Relaxed structures from a DFT study of gaseous SnI2; name: tin diiodide

They can include metastable forms and fragments. An ion may have rearranged or come apart. Learned potentials proposed many of the starting structures.

The neutral form of SnI2 (2 I and 1 Sn atoms, singlet), relaxed in ωB97X-D3(BJ):
3
pbc="F F F"
Sn -0.607 0.285 -0.947
I 1.425 -1.418 -0.629
I -0.818 1.132 1.576

The cation of SnI2 (2 I and 1 Sn atoms, charge +1, doublet), relaxed in ωB97X-D3(BJ):
3
pbc="F F F"
Sn -0.711 0.35 -1.25
I 1.256 -1.194 -0.173
I -0.545 0.844 1.423

The anion of SnI2 (2 I and 1 Sn atoms, charge -1, doublet), relaxed in ωB97X-D3(BJ):
3
pbc="F F F"
Sn -0.616 0.32 -1.014
I 1.473 -1.503 -0.624
I -0.857 1.183 1.638
